Relaxed structures from a DFT study of these cases:
- Ba3Sn2O7 (I4/mmm)
- Ruddlesden-Popper Ba3Sn2O7; stress-free
- perovskite BaSnO3; stress-free
- rock-salt BaO; stress-free

They can include metastable forms, forms that only their symmetry keeps from distorting, and reference structures, such as a clean host or a free molecule. Many lattices were held, and may come from another functional. Learned potentials proposed many of the starting structures, and made any amorphous part.

A crystal, started in the Ruddlesden–Popper n = 2 structure (Ba3Sn2O7), relaxed in PBEsol with the lattice free:
{"group": "I4/mmm", "cell": {"a": 4.14, "c": 21.391}, "sites": [["Ba", "2a", 0, 0, 0], ["Ba", "4e", 0, 0, 0.1852], ["O", "2b", 0, 0, 0.5], ["O", "4e", 0, 0, 0.3069], ["O", "8g", 0, 0.5, 0.0955], ["Sn", "4e", 0, 0, 0.4032]]}

A crystal, started in the Ruddlesden–Popper n = 2 structure (Ba3Sn2O7), relaxed in r2SCAN+rVV10 with the lattice free:
{"group": "I4/mmm", "cell": {"a": 4.135, "c": 21.506}, "sites": [["Ba", "2a", 0, 0, 0], ["Ba", "4e", 0, 0, 0.1854], ["O", "2b", 0, 0, 0.5], ["O", "4e", 0, 0, 0.308], ["O", "8g", 0, 0.5, 0.0952], ["Sn", "4e", 0, 0, 0.4038]]}

A crystal, started in the Ruddlesden–Popper n = 2 structure (Ba3Sn2O7), relaxed in LDA with the lattice free:
{"group": "I4/mmm", "cell": {"a": 4.1, "c": 21.212}, "sites": [["Ba", "2a", 0, 0, 0], ["Ba", "4e", 0, 0, 0.1854], ["O", "2b", 0, 0, 0.5], ["O", "4e", 0, 0, 0.3068], ["O", "8g", 0, 0.5, 0.0954], ["Sn", "4e", 0, 0, 0.4033]]}
